Relaxed structures: Cmcm YGe(010) on P41212 SiO2(100)

6 cells of YGe(010) on 3 of SiO2(100), with [100] along [011]; the film is strained by +2.2% and −1.4% in the plane and +0.1% along its normal. The learned potential PET-MAD placed the film on the substrate, for up to three pairs of terminations. DFT then relaxed up to 6 Å on each side of the interface, with the rest of the substrate held and the rest of the film rigid, and the same atoms of each slab alone.

The strained slab of Cmcm YGe(010) alone (36 Ge and 36 Y atoms), relaxed in r2SCAN+rVV10:
72
Lattice="4.9536 6.8552 0 -9.9073 6.8552 0 0 0 26.88" pbc="T T F"
Y -1.17 2.299 6.705
Y -4.473 4.584 6.705
Y 1.306 5.726 6.705
Y -7.775 6.869 6.705
Y -1.996 8.011 6.705
Y -5.298 10.296 6.705
Ge 1.722 2.868 7.136
Ge -1.58 5.153 7.136
Ge 4.199 6.296 7.136
Ge -4.883 7.438 7.136
Ge 0.897 8.581 7.136
Ge -2.406 10.866 7.136
Ge 0.068 4.009 9.001
Ge -3.235 6.294 9.001
Ge 2.544 7.436 9.001
Ge -6.537 8.579 9.001
Ge -0.758 9.721 9.001
Ge -4.061 12.006 9.001
Y 0.482 1.151 9.579
Y -2.821 3.436 9.579
Y 2.958 4.579 9.579
Y -6.123 5.721 9.579
Y -0.344 6.864 9.579
Y -3.647 9.149 9.579
Y 0.069 4.008 11.959
Y -3.234 6.293 11.959
Y 2.546 7.435 11.959
Y -6.536 8.578 11.959
Y -0.757 9.72 11.959
Y -4.059 12.005 11.959
Ge 0.482 1.151 12.534
Ge -2.821 3.437 12.534
Ge 2.959 4.579 12.534
Ge -6.123 5.721 12.534
Ge -0.344 6.864 12.534
Ge -3.646 9.149 12.534
Ge -1.169 2.294 14.345
Ge -4.472 4.579 14.345
Ge 1.307 5.722 14.345
Ge -7.774 6.864 14.345
Ge -1.995 8.007 14.345
Ge -5.298 10.292 14.345
Y 1.72 2.865 14.92
Y -1.582 5.15 14.92
Y 4.197 6.293 14.92
Y -4.885 7.435 14.92
Y 0.895 8.578 14.92
Y -2.408 10.863 14.92
Y -1.171 2.294 17.3
Y -4.474 4.579 17.3
Y 1.306 5.722 17.3
Y -7.776 6.864 17.3
Y -1.997 8.007 17.3
Y -5.299 10.292 17.3
Ge 1.718 2.866 17.878
Ge -1.584 5.151 17.878
Ge 4.195 6.294 17.878
Ge -4.886 7.436 17.878
Ge 0.893 8.579 17.878
Ge -2.41 10.864 17.878
Ge 0.069 4.012 19.743
Ge -3.234 6.297 19.743
Ge 2.546 7.439 19.743
Ge -6.536 8.582 19.743
Ge -0.757 9.725 19.743
Ge -4.059 12.01 19.743
Y 0.479 1.157 20.175
Y -2.823 3.442 20.175
Y 2.956 4.584 20.175
Y -6.126 5.727 20.175
Y -0.347 6.869 20.175
Y -3.649 9.155 20.175

The interface (36 Ge, 96 O, 48 Si and 36 Y atoms), relaxed in r2SCAN+rVV10:
216
Lattice="4.9536 6.8552 0 -9.9073 6.8552 0 0 0 50.4" pbc="T T F"
O -6.232 7.179 7.365
O -1.278 7.179 7.365
O 3.676 7.179 7.365
Si -5.951 7.031 8.842
Si -0.997 7.031 8.842
Si 3.956 7.031 8.842
O -9.335 6.581 9.312
O -4.381 6.581 9.312
O 0.573 6.581 9.312
O -6.78 5.717 9.625
O -1.826 5.717 9.625
O 3.128 5.717 9.625
O -1.304 1.395 9.912
Si -3.35 5.606 9.917
Si 1.604 5.606 9.917
O -6.258 8.251 9.912
O -1.305 8.251 9.912
Si -3.35 12.461 9.917
O -3.793 4.533 10.966
O 1.16 4.533 10.966
O -3.793 11.389 10.966
Si -1.573 1.703 11.451
Si -6.527 8.559 11.451
Si -1.573 8.559 11.451
O -8.092 8.934 11.685
O -3.138 8.934 11.685
O 1.815 8.934 11.685
O -0.68 2.967 11.931
O -5.633 9.822 11.931
O -0.68 9.822 11.931
Si -4.078 3.332 12.042
Si 0.876 3.332 12.042
Si -4.078 10.187 12.042
O -6.164 7.269 12.364
O -1.21 7.269 12.364
O 3.744 7.269 12.364
O -3.779 3.877 13.515
O 1.174 3.877 13.515
O -3.779 10.733 13.515
Si -5.918 6.855 13.911
Si -0.964 6.855 13.911
Si 3.989 6.855 13.911
O -4.385 6.405 14.121
O 0.569 6.405 14.121
O -4.385 13.261 14.121
O -6.862 5.591 14.249
O -1.908 5.591 14.249
O 3.046 5.591 14.249
Si -3.441 5.141 14.459
Si 1.512 5.141 14.459
Si -3.441 11.997 14.459
O -1.303 1.264 14.854
O -6.256 8.119 14.854
O -1.303 8.119 14.854
O -3.651 4.691 15.992
O 1.302 4.691 15.992
O -3.651 11.547 15.992
Si -1.512 1.714 16.388
Si -6.466 8.569 16.388
Si -1.513 8.569 16.388
O -3.046 2.164 16.598
O -7.999 9.019 16.598
O -3.046 9.019 16.598
O -0.569 2.978 16.726
O -5.523 9.833 16.726
O -0.569 9.833 16.726
Si -3.989 3.428 16.936
Si 0.964 3.428 16.936
Si -3.989 10.283 16.936
O -6.128 7.305 17.331
O -1.174 7.305 17.331
O 3.779 7.305 17.331
O -3.779 3.877 18.469
O 1.174 3.877 18.469
O -3.779 10.733 18.469
Si -5.918 6.855 18.864
Si -0.964 6.855 18.864
Si 3.989 6.855 18.864
O -4.385 6.405 19.075
O 0.569 6.405 19.075
O -4.385 13.261 19.075
O -6.862 5.591 19.203
O -1.908 5.591 19.203
O 3.046 5.591 19.203
Si -3.441 5.141 19.413
Si 1.512 5.141 19.413
Si -3.441 11.997 19.413
O -1.303 1.264 19.808
O -6.256 8.119 19.808
O -1.303 8.119 19.808
O -3.651 4.691 20.946
O 1.302 4.691 20.946
O -3.651 11.547 20.946
Si -1.512 1.714 21.341
Si -6.466 8.569 21.341
Si -1.513 8.569 21.341
O -3.046 2.164 21.551
O -7.999 9.019 21.551
O -3.046 9.019 21.551
O -0.569 2.978 21.679
O -5.523 9.833 21.679
O -0.569 9.833 21.679
Si -3.989 3.428 21.89
Si 0.964 3.428 21.89
Si -3.989 10.283 21.89
O -6.215 7.341 22.307
O -1.104 7.443 22.421
O 3.83 7.424 22.446
O -3.651 3.775 23.418
O 1.229 3.937 23.403
O -4.225 6.304 23.433
O -3.944 10.685 23.427
O -6.763 5.205 23.593
Si -5.818 6.525 23.617
O -1.708 5.507 23.94
Si -0.849 6.882 23.918
Si 4.129 6.903 23.962
Si -3.271 5.189 24.081
O -9.188 6.383 24.096
O 0.708 6.469 24.095
O 3.164 5.627 24.243
Si -3.295 11.911 24.225
Si 1.619 5.166 24.376
O -6.147 7.121 25.048
O -1.101 1.214 25.084
O -1.277 7.866 25.131
O -3.616 5.076 25.638
O -4.489 8.917 25.825
O -7.032 9.316 25.824
O -3.231 11.388 25.755
O 1.359 4.632 25.901
Si -5.91 8.142 26.3
O 0.261 9.596 26.261
Si -1.129 1.745 26.649
Si 1.764 3.256 26.643
Si -3.587 3.829 26.638
Si -3.62 10.043 26.558
Si -0.837 8.406 26.661
O -2.065 3.16 26.755
O 0.444 2.301 26.954
O -2.232 9.327 27.146
O -4.356 10.497 27.928
O -3.798 4.55 28.064
O 2.331 3.442 28.157
Ge 3.366 7.545 28.752
Y -5.951 11.472 29.108
Y -5.181 5.974 29.161
Y 0.397 7.209 29.244
Y -8.579 8.428 29.177
Y -2.212 3.675 29.361
Y -2.921 9.477 29.408
Ge 0.607 4.428 30.19
Ge -2.455 6.596 30.239
Ge -3.166 12.342 30.24
Ge -5.687 8.739 30.294
Ge -0.108 10 30.342
Ge 1.608 8.84 31.894
Ge -7.453 10.01 31.882
Ge -1.68 11.163 31.942
Ge -4.917 13.429 31.874
Ge -0.866 5.427 31.985
Ge -4.136 7.717 31.986
Y -0.451 2.538 32.384
Y 2.08 6.016 32.369
Y -3.737 4.839 32.498
Y -7.048 7.172 32.493
Y -1.249 8.284 32.524
Y -4.574 10.617 32.469
Y -0.85 5.44 34.88
Y -4.153 7.725 34.88
Y 1.626 8.867 34.88
Y -7.455 10.01 34.88
Y -1.676 11.152 34.88
Y -4.978 13.438 34.88
Ge -0.438 2.583 35.455
Ge -3.74 4.868 35.455
Ge 2.039 6.011 35.455
Ge -7.043 7.154 35.455
Ge -1.263 8.296 35.455
Ge -4.566 10.581 35.455
Ge -2.089 3.726 37.266
Ge -5.391 6.011 37.266
Ge 0.388 7.154 37.266
Ge -8.694 8.296 37.266
Ge -2.914 9.439 37.266
Ge -6.217 11.724 37.266
Y 0.801 4.297 37.841
Y -2.502 6.582 37.841
Y 3.278 7.725 37.841
Y -5.804 8.867 37.841
Y -0.025 10.01 37.841
Y -3.327 12.295 37.841
Y -2.091 3.726 40.221
Y -5.393 6.011 40.221
Y 0.386 7.154 40.221
Y -8.695 8.296 40.221
Y -2.916 9.439 40.221
Y -6.219 11.724 40.221
Ge 0.799 4.298 40.799
Ge -2.503 6.583 40.799
Ge 3.276 7.726 40.799
Ge -5.806 8.868 40.799
Ge -0.026 10.011 40.799
Ge -3.329 12.296 40.799
Ge -0.85 5.444 42.664
Ge -4.153 7.729 42.664
Ge 1.626 8.871 42.664
Ge -7.455 10.014 42.664
Ge -1.676 11.156 42.664
Ge -4.978 13.441 42.664
Y -0.44 2.589 43.096
Y -3.743 4.874 43.096
Y 2.037 6.016 43.096
Y -7.045 7.159 43.096
Y -1.266 8.301 43.096
Y -4.568 10.586 43.096

The interface (36 Ge, 96 O, 48 Si and 36 Y atoms), relaxed in r2SCAN+rVV10:
216
Lattice="4.9536 6.8552 0 -9.9073 6.8552 0 0 0 50.4" pbc="T T F"
O -6.232 7.179 7.373
O -1.278 7.179 7.373
O 3.676 7.179 7.373
Si -5.951 7.031 8.85
Si -0.997 7.031 8.85
Si 3.956 7.031 8.85
O -9.335 6.581 9.32
O -4.381 6.581 9.32
O 0.573 6.581 9.32
O -6.78 5.717 9.632
O -1.826 5.717 9.632
O 3.128 5.717 9.632
O -1.304 1.395 9.92
Si -3.35 5.606 9.925
Si 1.604 5.606 9.925
O -6.258 8.251 9.92
O -1.305 8.251 9.92
Si -3.35 12.461 9.925
O -3.793 4.533 10.973
O 1.16 4.533 10.973
O -3.793 11.389 10.973
Si -1.573 1.703 11.458
Si -6.527 8.559 11.458
Si -1.573 8.559 11.458
O -8.092 8.934 11.693
O -3.138 8.934 11.693
O 1.815 8.934 11.693
O -0.68 2.967 11.938
O -5.633 9.822 11.938
O -0.68 9.822 11.938
Si -4.078 3.332 12.049
Si 0.876 3.332 12.049
Si -4.078 10.187 12.049
O -6.164 7.269 12.372
O -1.21 7.269 12.372
O 3.744 7.269 12.372
O -3.779 3.877 13.523
O 1.174 3.877 13.523
O -3.779 10.733 13.523
Si -5.918 6.855 13.918
Si -0.964 6.855 13.918
Si 3.989 6.855 13.918
O -4.385 6.405 14.129
O 0.569 6.405 14.129
O -4.385 13.261 14.129
O -6.862 5.591 14.257
O -1.908 5.591 14.257
O 3.046 5.591 14.257
Si -3.441 5.141 14.467
Si 1.512 5.141 14.467
Si -3.441 11.997 14.467
O -1.303 1.264 14.862
O -6.256 8.119 14.862
O -1.303 8.119 14.862
O -3.651 4.691 16
O 1.302 4.691 16
O -3.651 11.547 16
Si -1.512 1.714 16.395
Si -6.466 8.569 16.395
Si -1.513 8.569 16.395
O -3.046 2.164 16.605
O -7.999 9.019 16.605
O -3.046 9.019 16.605
O -0.569 2.978 16.733
O -5.523 9.833 16.733
O -0.569 9.833 16.733
Si -3.989 3.428 16.944
Si 0.964 3.428 16.944
Si -3.989 10.283 16.944
O -6.128 7.305 17.339
O -1.174 7.305 17.339
O 3.779 7.305 17.339
O -3.779 3.877 18.477
O 1.174 3.877 18.477
O -3.779 10.733 18.477
Si -5.918 6.855 18.872
Si -0.964 6.855 18.872
Si 3.989 6.855 18.872
O -4.385 6.405 19.082
O 0.569 6.405 19.082
O -4.385 13.261 19.082
O -6.862 5.591 19.21
O -1.908 5.591 19.21
O 3.046 5.591 19.21
Si -3.441 5.141 19.42
Si 1.512 5.141 19.42
Si -3.441 11.997 19.42
O -1.303 1.264 19.816
O -6.256 8.119 19.816
O -1.303 8.119 19.816
O -3.651 4.691 20.953
O 1.302 4.691 20.953
O -3.651 11.547 20.953
Si -1.512 1.714 21.349
Si -6.466 8.569 21.349
Si -1.513 8.569 21.349
O -3.046 2.164 21.559
O -7.999 9.019 21.559
O -3.046 9.019 21.559
O -0.569 2.978 21.687
O -5.523 9.833 21.687
O -0.569 9.833 21.687
Si -3.989 3.428 21.897
Si 0.964 3.428 21.897
Si -3.989 10.283 21.897
O -1.137 7.335 22.291
O -6.16 7.41 22.403
O 3.841 7.409 22.439
O -3.709 3.81 23.429
O 1.194 3.915 23.421
O -3.866 10.676 23.44
O -6.727 5.304 23.726
O -4.214 6.361 23.68
Si -5.804 6.629 23.757
Si -0.915 6.834 23.798
O -1.707 5.428 23.901
Si 4.124 6.847 23.94
O 0.673 6.514 23.968
O -4.252 13.183 24.12
Si -3.268 5.159 24.182
O 3.123 5.585 24.188
Si 1.562 5.217 24.286
Si -3.265 11.896 24.287
O -1.445 7.862 24.911
O -1.132 1.11 25.082
O -6.175 7.297 25.177
O 1.188 4.777 25.845
O -3.462 4.968 25.768
O -7.029 9.591 25.832
O -3.15 11.407 25.826
O -4.453 9.096 25.854
O 0.164 9.566 25.866
Si -5.895 8.458 26.27
Si -0.769 8.284 26.398
Si -1.117 1.598 26.649
Si 1.641 3.382 26.602
Si -3.677 3.6 26.578
Si -3.431 10.056 26.659
O 0.396 2.349 26.819
O -2.237 2.818 26.767
O -2.103 9.191 27.109
Y 0.824 6.113 27.905
O 2.028 3.884 28.086
O -4.099 3.955 28.095
O -4.105 10.414 28.094
Ge 3.529 7.081 28.533
Ge -5.993 7.997 28.675
Ge -1.957 6.292 28.907
Y -5.891 11.144 29.146
Y 0.924 1.876 29.239
Y -2.799 2.673 29.348
Y -2.916 8.982 29.438
Y -4.828 5.449 29.49
Ge -7.558 6.238 29.483
Ge -0.646 4.446 29.768
Ge -0.234 7.909 29.953
Y -5.852 8.389 31.719
Y 3.247 7.239 31.806
Y -2.316 6.104 31.878
Y -3.237 11.903 31.924
Y 0.847 3.933 32.063
Y -0.052 9.598 32.111
Ge -6.154 11.261 32.225
Ge -8.778 7.935 32.37
Ge -2.09 3.243 32.456
Ge -5.272 5.58 32.485
Ge -2.974 9.01 32.475
Ge 0.459 6.744 32.55
Ge -0.401 2.144 34.291
Ge -3.704 4.429 34.291
Ge 2.075 5.571 34.291
Ge -7.006 6.714 34.291
Ge -1.227 7.856 34.291
Ge -4.53 10.142 34.291
Y -0.814 5 34.866
Y -4.117 7.285 34.866
Y 1.663 8.428 34.866
Y -7.419 9.57 34.866
Y -1.64 10.713 34.866
Y -4.942 12.998 34.866
Y -0.401 2.144 37.253
Y -3.704 4.429 37.253
Y 2.075 5.571 37.253
Y -7.006 6.714 37.253
Y -1.227 7.856 37.253
Y -4.53 10.142 37.253
Ge -0.814 5 37.828
Ge -4.117 7.285 37.828
Ge 1.663 8.428 37.828
Ge -7.419 9.57 37.828
Ge -1.64 10.713 37.828
Ge -4.942 12.998 37.828
Ge 0.836 3.862 39.594
Ge -2.467 6.147 39.594
Ge 3.312 7.289 39.594
Ge -5.769 8.432 39.594
Ge 0.01 9.574 39.594
Ge -3.292 11.86 39.594
Y -2.054 3.288 40.219
Y -5.357 5.573 40.219
Y 0.422 6.715 40.219
Y -8.659 7.858 40.219
Y -2.88 9.001 40.219
Y -6.183 11.286 40.219
Y 0.831 3.861 42.811
Y -2.472 6.147 42.811
Y 3.308 7.289 42.811
Y -5.774 8.432 42.811
Y 0.005 9.574 42.811
Y -3.297 11.859 42.811
Ge -2.058 3.292 43.033
Ge -5.361 5.577 43.033
Ge 0.418 6.72 43.033
Ge -8.663 7.862 43.033
Ge -2.884 9.005 43.033
Ge -6.186 11.29 43.033

The strained slab of Cmcm YGe(010) alone (36 Ge and 36 Y atoms), relaxed in r2SCAN+rVV10:
72
Lattice="4.9536 6.8552 0 -9.9073 6.8552 0 0 0 28" pbc="T T F"
Ge 0.829 3.835 7
Ge -2.474 6.12 7.001
Ge 3.305 7.263 7
Ge -5.776 8.406 7
Ge 0.003 9.548 7.001
Ge -3.299 11.833 7.001
Y -2.061 3.263 7.226
Y -5.364 5.549 7.228
Y 0.416 6.691 7.227
Y -8.666 7.834 7.227
Y -2.887 8.976 7.226
Y -6.189 11.261 7.227
Y 0.83 3.833 9.832
Y -2.471 6.119 9.833
Y 3.308 7.261 9.832
Y -5.774 8.404 9.832
Y 0.005 9.546 9.833
Y -3.297 11.831 9.833
Ge -2.059 3.262 10.447
Ge -5.361 5.547 10.447
Ge 0.418 6.69 10.447
Ge -8.664 7.832 10.447
Ge -2.885 8.975 10.447
Ge -6.187 11.26 10.447
Ge -0.408 2.119 12.235
Ge -3.71 4.404 12.235
Ge 2.069 5.547 12.235
Ge -7.013 6.69 12.235
Ge -1.233 7.832 12.235
Ge -4.536 10.117 12.235
Y -0.821 4.976 12.81
Y -4.123 7.261 12.81
Y 1.656 8.403 12.81
Y -7.425 9.546 12.81
Y -1.646 10.688 12.81
Y -4.949 12.973 12.81
Y -0.408 2.119 15.197
Y -3.71 4.404 15.197
Y 2.069 5.547 15.197
Y -7.013 6.69 15.197
Y -1.233 7.832 15.197
Y -4.536 10.117 15.197
Ge -0.821 4.976 15.772
Ge -4.123 7.261 15.772
Ge 1.656 8.403 15.772
Ge -7.425 9.546 15.772
Ge -1.646 10.688 15.772
Ge -4.949 12.973 15.772
Ge 0.829 3.837 17.538
Ge -2.473 6.122 17.538
Ge 3.306 7.265 17.538
Ge -5.776 8.408 17.538
Ge 0.004 9.55 17.538
Ge -3.299 11.835 17.538
Y -2.061 3.263 18.163
Y -5.363 5.548 18.163
Y 0.416 6.691 18.163
Y -8.666 7.834 18.163
Y -2.886 8.976 18.163
Y -6.189 11.261 18.163
Y 0.825 3.837 20.755
Y -2.478 6.122 20.755
Y 3.301 7.265 20.755
Y -5.78 8.407 20.755
Y -0.001 9.55 20.755
Y -3.304 11.835 20.755
Ge -2.065 3.268 20.977
Ge -5.367 5.553 20.977
Ge 0.412 6.695 20.977
Ge -8.669 7.838 20.977
Ge -2.89 8.98 20.977
Ge -6.193 11.265 20.977
